Relaxed structures: Fd-3m C(100) on Fm-3m CsH(100)

13 cells of C(100) on 4 of CsH(100), with [05-1] along [011]; the film is strained by −1.6% and −1.6% in the plane and +0.4% along its normal. The learned potential PET-MAD placed the film on the substrate, for up to three pairs of terminations. DFT then relaxed up to 6 Å on each side of the interface, with the rest of the substrate held and the rest of the film rigid, and the same atoms of each slab alone.

The interface (C208Cs24H50), relaxed in r2SCAN+rVV10:
282
Lattice="8.9303 0 0 0 8.9303 0 0 0 48" pbc="T T F"
Cs 2.232 2.231 7.328
Cs 6.698 2.231 7.328
Cs 2.232 6.696 7.328
Cs 6.698 6.696 7.328
H 4.46 4.459 7.393
H 8.925 4.459 7.393
H 4.46 8.924 7.393
H 8.925 8.924 7.393
Cs 0.012 0.009 10.482
Cs 4.477 0.009 10.482
H 2.224 2.231 10.469
H 6.69 2.231 10.469
Cs 0.012 4.474 10.482
Cs 4.477 4.474 10.482
H 2.224 6.696 10.469
H 6.69 6.696 10.469
H 0 0 13.648
H 4.465 0 13.648
Cs 2.233 2.233 13.648
Cs 6.698 2.233 13.648
H 0 4.465 13.648
H 4.465 4.465 13.648
Cs 2.233 6.698 13.648
Cs 6.698 6.698 13.648
Cs 0 0 16.805
Cs 4.465 0 16.805
H 2.233 2.233 16.805
H 6.698 2.233 16.805
Cs 0 4.465 16.805
Cs 4.465 4.465 16.805
H 2.233 6.698 16.805
H 6.698 6.698 16.805
H 0.004 4.504 19.95
H 4.476 0.024 19.999
H 8.916 0.015 20.017
Cs 2.228 2.223 19.968
Cs 6.696 2.24 19.96
H 4.457 4.489 19.996
Cs 6.685 6.739 19.97
Cs 2.243 6.759 20.039
H 2.249 2.305 22.942
H 6.755 2.329 22.973
H 6.645 6.707 22.991
Cs 8.909 4.581 23.089
H 2.211 6.691 23.12
Cs 4.456 4.46 23.203
Cs 4.573 0.064 23.497
Cs 8.874 0.091 23.475
C 6.768 0.252 26.188
C 1.608 1.408 26.422
C 5.045 2.116 26.418
C 2.377 2.556 26.418
C 8.443 2.793 26.427
C 5.807 3.272 26.417
C 0.289 3.952 26.408
C 4.359 5.535 26.406
C 7.774 6.217 26.412
C 5.137 6.691 26.43
C 2.272 6.932 26.412
C 8.538 7.373 26.417
C 3.047 8.082 26.412
C 2.327 0.277 27.108
C 5.83 0.984 27.054
C 0.312 1.726 27.118
C 3.708 2.336 27.097
C 7.133 3.041 27.117
C 1.589 3.642 27.102
C 5.072 4.4 27.109
C 8.506 5.087 27.106
C 3.058 5.845 27.099
C 6.448 6.448 27.116
C 0.942 7.151 27.098
C 4.338 7.762 27.12
C 7.753 8.507 27.051
C 2.325 4.743 27.929
C 8.517 0.631 27.955
C 3.096 1.252 28.039
C 4.309 3.419 28.035
C 0.34 6.066 28.034
C 1.556 8.235 28.039
C 5.064 8.855 27.958
C 6.516 1.974 28.056
C 7.752 4.11 28.057
C 5.83 5.378 28.056
C 3.693 6.804 28.148
C 7.064 7.513 28.057
C 0.958 2.681 28.151
C 4.071 0.601 28.925
C 7.5 1.298 28.924
C 5.419 2.69 28.917
C 3.329 4.072 28.92
C 1.321 5.415 28.919
C 8.162 6.798 28.915
C 6.082 8.191 28.923
C 0.579 8.887 28.924
C 2.009 1.982 28.958
C 8.838 3.382 28.959
C 6.791 4.743 28.981
C 4.742 6.104 28.96
C 2.643 7.505 28.956
C 6.79 0.279 29.823
C 1.295 0.965 29.834
C 4.741 1.651 29.817
C 8.165 2.339 29.836
C 2.671 3.029 29.834
C 6.098 3.709 29.84
C 0.611 4.403 29.832
C 4.038 5.084 29.833
C 7.482 5.78 29.838
C 1.98 6.46 29.831
C 5.417 7.149 29.835
C 8.84 7.837 29.816
C 3.354 8.522 29.834
C 2.325 0.279 30.723
C 5.76 0.966 30.723
C 0.265 1.653 30.723
C 3.699 2.34 30.723
C 7.134 3.027 30.723
C 1.638 3.714 30.723
C 5.073 4.401 30.723
C 8.508 5.088 30.723
C 3.012 5.775 30.723
C 6.447 6.462 30.723
C 0.951 7.149 30.723
C 4.386 7.836 30.723
C 7.821 8.523 30.723
C 8.508 0.623 31.617
C 3.012 1.31 31.617
C 6.447 1.997 31.617
C 0.951 2.683 31.617
C 4.386 3.37 31.617
C 7.821 4.057 31.617
C 2.325 4.744 31.617
C 5.76 5.431 31.617
C 0.265 6.118 31.617
C 3.699 6.805 31.617
C 7.134 7.492 31.617
C 1.638 8.179 31.617
C 5.073 8.866 31.617
C 4.043 0.623 32.51
C 7.477 1.31 32.51
C 1.982 1.997 32.51
C 5.417 2.683 32.51
C 8.851 3.37 32.51
C 3.356 4.057 32.51
C 6.791 4.744 32.51
C 1.295 5.431 32.51
C 4.73 6.118 32.51
C 8.164 6.805 32.51
C 2.669 7.492 32.51
C 6.104 8.179 32.51
C 0.608 8.866 32.51
C 6.791 0.279 33.403
C 1.295 0.966 33.403
C 4.73 1.653 33.403
C 8.164 2.34 33.403
C 2.669 3.027 33.403
C 6.104 3.714 33.403
C 0.608 4.401 33.403
C 4.043 5.088 33.403
C 7.477 5.775 33.403
C 1.982 6.462 33.403
C 5.417 7.149 33.403
C 8.851 7.836 33.403
C 3.356 8.523 33.403
C 2.325 0.279 34.297
C 5.76 0.966 34.297
C 0.265 1.653 34.297
C 3.699 2.34 34.297
C 7.134 3.027 34.297
C 1.638 3.714 34.297
C 5.073 4.401 34.297
C 8.508 5.088 34.297
C 3.012 5.775 34.297
C 6.447 6.462 34.297
C 0.951 7.149 34.297
C 4.386 7.836 34.297
C 7.821 8.523 34.297
C 8.508 0.623 35.19
C 3.012 1.31 35.19
C 6.447 1.997 35.19
C 0.951 2.683 35.19
C 4.386 3.37 35.19
C 7.821 4.057 35.19
C 2.325 4.744 35.19
C 5.76 5.431 35.19
C 0.265 6.118 35.19
C 3.699 6.805 35.19
C 7.134 7.492 35.19
C 1.638 8.179 35.19
C 5.073 8.866 35.19
C 4.043 0.623 36.079
C 7.478 1.31 36.079
C 1.982 1.997 36.079
C 5.417 2.683 36.079
C 8.852 3.37 36.079
C 3.356 4.057 36.079
C 6.791 4.744 36.079
C 1.295 5.431 36.079
C 4.73 6.118 36.079
C 8.165 6.805 36.079
C 2.669 7.492 36.079
C 6.104 8.179 36.079
C 0.608 8.866 36.079
C 6.791 0.279 36.971
C 1.296 0.966 36.971
C 4.73 1.653 36.971
C 8.165 2.34 36.971
C 2.67 3.027 36.971
C 6.104 3.714 36.971
C 0.609 4.401 36.971
C 4.043 5.088 36.971
C 7.478 5.775 36.971
C 1.983 6.462 36.971
C 5.417 7.149 36.971
C 8.852 7.836 36.971
C 3.357 8.523 36.971
C 2.325 0.278 37.857
C 5.759 0.965 37.857
C 0.264 1.652 37.857
C 3.699 2.339 37.857
C 7.133 3.026 37.857
C 1.638 3.713 37.857
C 5.072 4.4 37.857
C 8.507 5.087 37.857
C 3.011 5.774 37.857
C 6.446 6.46 37.857
C 0.951 7.147 37.857
C 4.385 7.834 37.857
C 7.82 8.521 37.857
C 8.506 0.619 38.76
C 3.011 1.306 38.76
C 6.445 1.993 38.76
C 0.95 2.68 38.76
C 4.385 3.367 38.76
C 7.819 4.054 38.76
C 2.324 4.741 38.76
C 5.759 5.428 38.76
C 0.263 6.115 38.76
C 3.698 6.802 38.76
C 7.132 7.489 38.76
C 1.637 8.176 38.76
C 5.072 8.863 38.76
C 0.69 0.058 39.598
C 4.125 0.745 39.598
C 7.56 1.432 39.598
C 2.064 2.119 39.598
C 5.499 2.806 39.598
C 0.003 3.493 39.598
C 3.438 4.18 39.598
C 6.873 4.867 39.598
C 1.377 5.554 39.598
C 4.812 6.241 39.598
C 8.247 6.928 39.598
C 2.751 7.615 39.598
C 6.186 8.302 39.598
H 6.743 0.21 39.842
H 1.247 0.897 39.842
H 4.682 1.584 39.842
H 8.117 2.271 39.842
H 2.621 2.958 39.842
H 6.056 3.645 39.842
H 0.56 4.332 39.842
H 3.995 5.019 39.842
H 7.43 5.706 39.842
H 1.934 6.393 39.842
H 5.369 7.08 39.842
H 8.804 7.767 39.842
H 3.308 8.454 39.842
H 3.921 0.431 40.623
H 7.355 1.118 40.623
H 1.86 1.805 40.623
H 5.295 2.492 40.623
H 8.729 3.179 40.623
H 3.234 3.866 40.623
H 6.668 4.553 40.623
H 1.173 5.24 40.623
H 4.608 5.926 40.623
H 8.042 6.613 40.623
H 2.547 7.3 40.623
H 5.981 7.987 40.623
H 0.486 8.674 40.623

The strained slab of Fd-3m C(100) alone (C208H26), relaxed in r2SCAN+rVV10:
234
Lattice="8.9303 0 0 0 8.9303 0 0 0 28" pbc="T T F"
C 6.706 0.19 6.787
C 1.613 1.425 6.976
C 5.049 2.127 6.978
C 2.38 2.567 6.973
C 8.452 2.811 6.986
C 5.806 3.28 6.975
C 0.289 3.957 6.983
C 4.357 5.544 6.977
C 7.774 6.228 6.972
C 5.126 6.689 6.992
C 2.265 6.934 6.973
C 8.53 7.382 6.981
C 3.034 8.076 6.978
C 5.832 1.004 7.627
C 7.758 8.524 7.611
C 2.324 0.286 7.658
C 0.314 1.734 7.672
C 3.71 2.345 7.653
C 7.135 3.052 7.672
C 1.596 3.652 7.662
C 5.074 4.409 7.664
C 8.507 5.098 7.663
C 3.052 5.852 7.661
C 6.443 6.45 7.669
C 0.936 7.16 7.656
C 4.332 7.765 7.673
C 8.515 0.642 8.516
C 2.325 4.752 8.492
C 5.06 8.858 8.517
C 3.097 1.261 8.592
C 6.518 1.987 8.619
C 4.315 3.428 8.59
C 7.753 4.119 8.616
C 5.828 5.384 8.616
C 0.339 6.074 8.593
C 7.058 7.515 8.613
C 1.552 8.242 8.595
C 0.961 2.691 8.708
C 3.688 6.808 8.71
C 4.069 0.611 9.481
C 7.499 1.309 9.484
C 2.01 1.989 9.517
C 5.418 2.699 9.48
C 8.839 3.389 9.517
C 3.333 4.079 9.476
C 6.791 4.753 9.539
C 1.319 5.423 9.479
C 4.742 6.112 9.52
C 8.164 6.808 9.473
C 2.641 7.515 9.517
C 6.081 8.199 9.48
C 0.579 8.895 9.482
C 6.791 0.287 10.381
C 1.294 0.972 10.392
C 4.74 1.657 10.377
C 8.166 2.348 10.394
C 2.672 3.038 10.39
C 6.1 3.719 10.398
C 0.611 4.41 10.391
C 4.038 5.092 10.391
C 7.482 5.788 10.397
C 1.979 6.468 10.391
C 5.416 7.157 10.394
C 8.84 7.846 10.376
C 3.356 8.531 10.392
C 2.325 0.287 11.282
C 5.76 0.974 11.282
C 0.264 1.661 11.282
C 3.699 2.348 11.282
C 7.134 3.035 11.282
C 1.638 3.722 11.282
C 5.073 4.409 11.282
C 8.508 5.096 11.282
C 3.012 5.783 11.282
C 6.447 6.47 11.282
C 0.951 7.157 11.282
C 4.386 7.844 11.282
C 7.821 8.53 11.282
C 8.508 0.631 12.175
C 3.012 1.318 12.175
C 6.447 2.005 12.175
C 0.951 2.692 12.175
C 4.386 3.378 12.175
C 7.821 4.065 12.175
C 2.325 4.752 12.175
C 5.76 5.439 12.175
C 0.264 6.126 12.175
C 3.699 6.813 12.175
C 7.134 7.5 12.175
C 1.638 8.187 12.175
C 5.073 8.874 12.175
C 4.043 0.631 13.068
C 7.477 1.318 13.068
C 1.982 2.005 13.068
C 5.417 2.692 13.068
C 8.851 3.378 13.068
C 3.356 4.065 13.068
C 6.79 4.752 13.068
C 1.295 5.439 13.068
C 4.729 6.126 13.068
C 8.164 6.813 13.068
C 2.669 7.5 13.068
C 6.103 8.187 13.068
C 0.608 8.874 13.068
C 6.79 0.287 13.962
C 1.295 0.974 13.962
C 4.729 1.661 13.962
C 8.164 2.348 13.962
C 2.669 3.035 13.962
C 6.103 3.722 13.962
C 0.608 4.409 13.962
C 4.043 5.096 13.962
C 7.477 5.783 13.962
C 1.982 6.47 13.962
C 5.417 7.157 13.962
C 8.851 7.844 13.962
C 3.356 8.53 13.962
C 2.325 0.287 14.855
C 5.76 0.974 14.855
C 0.264 1.661 14.855
C 3.699 2.348 14.855
C 7.134 3.035 14.855
C 1.638 3.722 14.855
C 5.073 4.409 14.855
C 8.508 5.096 14.855
C 3.012 5.783 14.855
C 6.447 6.47 14.855
C 0.951 7.157 14.855
C 4.386 7.844 14.855
C 7.821 8.53 14.855
C 8.508 0.631 15.748
C 3.012 1.318 15.748
C 6.447 2.005 15.748
C 0.951 2.692 15.748
C 4.386 3.378 15.748
C 7.821 4.065 15.748
C 2.325 4.752 15.748
C 5.76 5.439 15.748
C 0.264 6.126 15.748
C 3.699 6.813 15.748
C 7.134 7.5 15.748
C 1.638 8.187 15.748
C 5.073 8.874 15.748
C 4.043 0.631 16.638
C 7.478 1.318 16.638
C 1.982 2.005 16.638
C 5.417 2.692 16.638
C 8.852 3.378 16.638
C 3.356 4.065 16.638
C 6.791 4.752 16.638
C 1.295 5.439 16.638
C 4.73 6.126 16.638
C 8.165 6.813 16.638
C 2.669 7.5 16.638
C 6.104 8.187 16.638
C 0.608 8.874 16.638
C 6.791 0.287 17.529
C 1.296 0.974 17.529
C 4.73 1.661 17.529
C 8.165 2.348 17.529
C 2.669 3.035 17.529
C 6.104 3.722 17.529
C 0.609 4.409 17.529
C 4.043 5.096 17.529
C 7.478 5.783 17.529
C 1.983 6.47 17.529
C 5.417 7.157 17.529
C 8.852 7.844 17.529
C 3.356 8.531 17.529
C 2.325 0.286 18.416
C 5.759 0.973 18.416
C 0.264 1.66 18.416
C 3.698 2.347 18.416
C 7.133 3.034 18.416
C 1.638 3.721 18.416
C 5.072 4.408 18.416
C 8.507 5.095 18.416
C 3.011 5.782 18.416
C 6.446 6.468 18.416
C 0.951 7.155 18.416
C 4.385 7.842 18.416
C 7.82 8.529 18.416
C 8.506 0.627 19.318
C 3.011 1.314 19.318
C 6.445 2.001 19.318
C 0.95 2.688 19.318
C 4.385 3.375 19.318
C 7.819 4.062 19.318
C 2.324 4.749 19.318
C 5.758 5.436 19.318
C 0.263 6.123 19.318
C 3.698 6.81 19.318
C 7.132 7.497 19.318
C 1.637 8.184 19.318
C 5.071 8.871 19.318
C 0.69 0.066 20.156
C 4.125 0.753 20.156
C 7.559 1.44 20.156
C 2.064 2.127 20.156
C 5.499 2.814 20.156
C 0.003 3.501 20.156
C 3.438 4.188 20.156
C 6.873 4.875 20.156
C 1.377 5.562 20.156
C 4.812 6.249 20.156
C 8.246 6.936 20.156
C 2.751 7.623 20.156
C 6.186 8.31 20.156
H 6.743 0.219 20.401
H 1.247 0.905 20.401
H 4.682 1.592 20.401
H 8.117 2.279 20.401
H 2.621 2.966 20.401
H 6.056 3.653 20.401
H 0.56 4.34 20.401
H 3.995 5.027 20.401
H 7.43 5.714 20.401
H 1.934 6.401 20.401
H 5.369 7.088 20.401
H 8.804 7.775 20.401
H 3.308 8.462 20.401
H 3.921 0.439 21.182
H 7.355 1.126 21.182
H 1.86 1.813 21.182
H 5.294 2.5 21.182
H 8.729 3.187 21.182
H 3.234 3.874 21.182
H 6.668 4.561 21.182
H 1.173 5.247 21.182
H 4.607 5.935 21.182
H 8.042 6.621 21.182
H 2.547 7.308 21.182
H 5.981 7.995 21.182
H 0.486 8.682 21.182
